Relaxed structures from a DFT study of S substituting for Si at the Σ11 (113)[1-10] symmetric tilt grain boundary in fluorite CoSi2

They can include metastable forms and reference structures, such as a clean host or a free molecule. Learned potentials proposed many of the starting structures, and made any amorphous part.

A bicrystal and its third vector (Co60SSi119), relaxed in r2SCAN:
180
Lattice="9.3966 6.233 -0.0046 -5.638 6.233 -0.0058 0.0019 -0.0208 24.1557" pbc="T T T"
Si -1.751 3.022 0.039
Si 1.756 2.992 0.038
Si 3.639 9.226 0.039
Si 0.128 9.256 0.031
Si -3.771 4.716 1.108
Si 3.747 4.717 1.104
Si 0.015 4.778 1.137
Si 1.895 11.011 1.128
Si -1.886 6.438 1.378
Si 5.631 6.438 1.385
Si 0.013 0.149 1.494
Si 1.891 6.382 1.483
Co -1.87 4.105 2.035
Co 5.648 4.106 2.03
Co 1.873 4.042 2.054
Co 3.753 10.274 2.054
Si 1.885 1.763 2.293
Si 0 8.028 2.281
Si 3.762 7.996 2.293
Si 7.518 8.027 2.288
Si -0.009 3.484 3.293
Si 3.772 3.483 3.274
Si 1.87 9.717 3.282
Si 5.651 9.716 3.275
Co -1.872 7.437 3.449
Co 0 1.208 3.489
Co 1.878 7.44 3.478
Co 5.643 7.437 3.455
Si 1.876 5.189 4.048
Si 3.758 11.422 4.047
Si -1.877 5.197 4.057
Si 5.638 5.196 4.053
Si -3.748 6.875 4.723
Si -0.003 6.886 4.743
Si 3.766 6.874 4.728
Si 7.514 6.885 4.744
Co 3.758 4.622 5.25
Co 1.878 10.86 5.25
Co -3.754 4.622 5.254
Co -0.003 4.628 5.263
Si 5.637 8.549 5.549
Si -1.874 8.55 5.543
Si 1.869 8.557 5.548
Si -0.001 2.322 5.561
Si 1.88 4.048 6.431
Si -1.88 4.054 6.448
Si 5.637 4.052 6.437
Si 3.76 10.279 6.424
Co 1.887 1.741 6.738
Co 3.749 7.973 6.736
Co -0.004 7.991 6.764
Co 7.515 7.989 6.763
Si 0.007 5.734 7.25
Si 3.746 5.731 7.243
Si 7.52 5.733 7.242
Si -3.766 5.73 7.25
Si 5.631 7.414 7.949
Si 0.004 1.183 7.951
Si -1.881 7.423 7.969
Si 1.877 7.424 7.962
Co -1.878 5.184 8.515
Co 1.878 5.171 8.505
Co 5.633 5.177 8.495
Co 3.753 11.398 8.493
Si -1.888 2.887 8.74
Si 1.895 2.853 8.68
Si -0.011 9.126 8.737
Si 3.751 9.083 8.675
Si -3.68 4.588 9.685
Si -0.071 4.603 9.664
Si 3.838 4.595 9.696
Si 1.804 10.846 9.664
Co 0.032 2.33 9.997
Co 5.61 8.503 10.004
Co 1.876 8.561 10.045
Co -1.884 8.505 10.057
Si -0.034 0.055 10.468
Si 1.852 6.285 10.472
Si -1.869 6.138 10.611
Si 5.656 6.142 10.597
Co 3.766 10.246 10.749
Co 1.87 4.022 10.767
Si 1.868 1.528 10.946
Si 3.763 7.769 10.942
Si 0.001 7.928 10.984
Si 7.523 7.952 10.955
Co -3.838 5.552 12.032
Co 3.687 5.588 12.033
Co 7.606 5.664 11.998
Si 0.137 3.214 12.124
Si 3.516 3.239 12.121
Co 0.067 5.619 12.067
Si 5.495 9.421 12.112
Si 2.12 9.525 12.115
S 0.032 7.651 13.137
Si 1.89 1.407 13.204
Si 3.73 7.662 13.204
Si 7.536 7.743 13.187
Si -1.947 5.891 13.426
Si 5.649 6.018 13.46
Si 1.935 5.982 13.561
Si 3.749 12.298 13.57
Co 0.036 2.162 14.139
Co -1.806 8.291 14.054
Co 5.614 8.331 14.111
Co 1.824 8.387 14.075
Si -3.78 4.388 14.387
Si 0.001 4.434 14.374
Si 3.803 4.378 14.368
Si 1.862 10.678 14.358
Si 1.935 2.701 15.348
Si -1.884 2.715 15.354
Si 3.729 8.943 15.353
Si -0.001 8.985 15.406
Co -1.883 5 15.52
Co 1.907 4.977 15.544
Co 5.638 5.01 15.541
Co 3.745 11.217 15.553
Si 0.007 1.008 16.128
Si -1.864 7.231 16.114
Si 1.88 7.237 16.1
Si 5.639 7.245 16.133
Si -3.758 5.544 16.818
Si 0.005 5.551 16.796
Si 3.767 5.552 16.831
Si 7.513 5.566 16.811
Co 1.899 1.569 17.317
Co 0.007 7.805 17.321
Co 3.75 7.807 17.321
Co 7.522 7.815 17.324
Si -1.878 3.884 17.623
Si 1.894 3.869 17.626
Si 5.641 3.888 17.644
Si 3.764 10.108 17.627
Si 0.012 2.147 18.504
Si -1.872 8.375 18.512
Si 1.882 8.385 18.504
Si 5.637 8.377 18.512
Co -3.752 4.442 18.84
Co 3.764 4.441 18.844
Co 0.008 4.456 18.8
Co 1.886 10.694 18.803
Si -3.756 6.699 19.31
Si 0.016 6.697 19.316
Si 3.756 6.7 19.319
Si 7.532 6.705 19.318
Si -1.867 5.01 20.033
Si 1.879 5.012 20.028
Si 5.649 5.016 20.038
Si 3.762 11.247 20.028
Co 0.011 1.027 20.58
Co -1.87 7.245 20.571
Co 5.645 7.25 20.576
Co 1.884 7.259 20.575
Si 0 3.342 20.749
Si 1.879 9.575 20.746
Si 3.771 3.303 20.816
Si 5.651 9.539 20.81
Si 1.958 1.579 21.751
Si -0.073 7.833 21.766
Si 3.835 7.813 21.75
Si 7.446 7.834 21.765
Co -1.845 3.914 22.087
Co 1.855 3.861 22.071
Co 5.671 3.913 22.086
Co 3.736 10.095 22.07
Si 1.909 6.141 22.56
Si 3.79 12.374 22.556
Si -1.884 6.282 22.674
Si 5.634 6.282 22.677
Co 0.004 2.181 22.849
Co 1.885 8.417 22.842
Si -3.757 4.479 23.032
Si 3.758 4.481 23.028
Si 0.006 4.648 23.03
Si 1.886 10.883 23.019
Co -3.826 6.781 24.076
Co 0.066 6.843 24.125
Co 3.691 6.781 24.081
Co 7.583 6.84 24.13
